Relaxed structures from a DFT study of H2 adsorbed on Rh(111)

They can include metastable forms and reference structures, such as a clean host or a free molecule. Learned potentials proposed many of the starting structures, and made any amorphous part.

A slab (H2Rh64), relaxed in rev-vdW-DF2 with the first 32 atoms held:
66
Lattice="10.7803 0 0 -5.3901 9.336 0 0 0 22.5" pbc="T T F"
Rh 0 1.556 6
Rh 2.695 1.556 6
Rh 5.39 1.556 6
Rh 8.085 1.556 6
Rh -1.347 3.89 6
Rh 1.347 3.89 6
Rh 4.043 3.89 6
Rh 6.738 3.89 6
Rh -2.695 6.224 6
Rh 0 6.224 6
Rh 2.695 6.224 6
Rh 5.39 6.224 6
Rh -4.043 8.558 6
Rh -1.348 8.558 6
Rh 1.348 8.558 6
Rh 4.043 8.558 6
Rh 1.347 0.778 8.2
Rh 4.043 0.778 8.2
Rh 6.738 0.778 8.2
Rh 9.433 0.778 8.2
Rh 0 3.112 8.2
Rh 2.695 3.112 8.2
Rh 5.39 3.112 8.2
Rh 8.085 3.112 8.2
Rh -1.347 5.446 8.2
Rh 1.347 5.446 8.2
Rh 4.043 5.446 8.2
Rh 6.738 5.446 8.2
Rh -2.695 7.78 8.2
Rh 0 7.78 8.2
Rh 2.695 7.78 8.2
Rh 5.39 7.78 8.2
Rh 2.683 0.002 10.367
Rh 5.392 0.001 10.365
Rh 8.085 0 10.378
Rh 1.338 2.332 10.365
Rh 4.038 2.337 10.364
Rh 6.737 2.332 10.365
Rh 9.428 2.333 10.365
Rh -0.006 4.672 10.364
Rh 2.692 4.677 10.365
Rh 5.383 4.678 10.367
Rh 8.08 4.672 10.364
Rh -1.353 7.005 10.364
Rh 1.346 7.007 10.365
Rh 4.037 7.016 10.383
Rh 6.728 7.008 10.364
Rh 5.375 9.334 10.383
Rh 0 1.577 12.526
Rh 2.69 1.563 12.53
Rh 5.379 1.563 12.53
Rh 8.068 1.58 12.531
Rh -1.355 3.898 12.53
Rh 1.34 3.894 12.53
Rh 4.034 3.891 12.53
Rh 6.731 3.893 12.528
Rh -2.7 6.227 12.531
Rh -0.011 6.226 12.53
Rh 2.677 6.213 12.526
Rh 5.394 6.207 12.531
Rh -4.026 8.562 12.531
Rh -1.354 8.562 12.528
Rh 1.318 8.561 12.531
Rh 4.041 8.559 12.673
H 4.429 8.341 14.279
H 3.6 8.809 14.261

A slab (H2Rh64), relaxed in rev-vdW-DF2 with the first 32 atoms held:
66
Lattice="10.7803 0 0 -5.3901 9.336 0 0 0 22.5" pbc="T T F"
Rh 0 1.556 6
Rh 2.695 1.556 6
Rh 5.39 1.556 6
Rh 8.085 1.556 6
Rh -1.347 3.89 6
Rh 1.347 3.89 6
Rh 4.043 3.89 6
Rh 6.738 3.89 6
Rh -2.695 6.224 6
Rh 0 6.224 6
Rh 2.695 6.224 6
Rh 5.39 6.224 6
Rh -4.043 8.558 6
Rh -1.348 8.558 6
Rh 1.348 8.558 6
Rh 4.043 8.558 6
Rh 1.347 0.778 8.2
Rh 4.043 0.778 8.2
Rh 6.738 0.778 8.2
Rh 9.433 0.778 8.2
Rh 0 3.112 8.2
Rh 2.695 3.112 8.2
Rh 5.39 3.112 8.2
Rh 8.085 3.112 8.2
Rh -1.347 5.446 8.2
Rh 1.347 5.446 8.2
Rh 4.043 5.446 8.2
Rh 6.738 5.446 8.2
Rh -2.695 7.78 8.2
Rh 0 7.78 8.2
Rh 2.695 7.78 8.2
Rh 5.39 7.78 8.2
Rh 2.689 0.003 10.367
Rh 5.385 0.003 10.367
Rh 8.08 0.003 10.367
Rh 10.775 0.003 10.367
Rh 1.342 2.337 10.367
Rh 4.037 2.337 10.367
Rh 6.732 2.337 10.367
Rh 9.427 2.337 10.367
Rh -0.006 4.671 10.367
Rh 2.689 4.671 10.367
Rh 5.384 4.671 10.367
Rh 8.08 4.671 10.367
Rh -1.353 7.005 10.367
Rh 1.342 7.005 10.367
Rh 4.037 7.005 10.367
Rh 6.732 7.005 10.367
Rh -0.008 1.561 12.533
Rh 2.687 1.56 12.533
Rh 5.382 1.561 12.533
Rh 8.077 1.56 12.533
Rh -1.356 3.894 12.532
Rh 1.34 3.894 12.532
Rh 4.035 3.894 12.533
Rh 6.73 3.894 12.533
Rh -2.703 6.228 12.532
Rh -0.008 6.229 12.535
Rh 2.688 6.228 12.532
Rh 5.382 6.229 12.533
Rh -4.05 8.562 12.533
Rh -1.355 8.563 12.532
Rh 1.34 8.563 12.532
Rh 4.035 8.562 12.533
H 0.02 6.263 15.471
H 0.002 6.234 16.224
